Relaxed crystal structures

NaRhO2 (P63/mmc), relaxed in r2SCAN:
{"group": "P6_3/mmc", "cell": {"a": 3.11, "c": 10.385}, "sites": [["Na", "2d", "1/3", "2/3", 0.75], ["Rh", "2a", 0, 0, 0], ["O", "4f", "1/3", "2/3", 0.0991]]}

RbRhO2 (R-3m), relaxed in r2SCAN:
{"group": "R-3m", "cell": {"a": 3.237, "c": 17.859}, "sites": [["Rb", "3a", 0, 0, 0], ["Rh", "3b", 0, 0, 0.5], ["O", "6c", 0, 0, 0.2194]]}

NaRhO2 (P63mc), relaxed in r2SCAN:
{"group": "P6_3mc", "cell": {"a": 3.095, "c": 10.548}, "sites": [["Na", "2b", "1/3", "2/3", 0.738], ["Rh", "2b", "1/3", "2/3", -0.003], ["O", "2a", 0, 0, 0.0962], ["O", "2b", "1/3", "2/3", 0.3972]]}
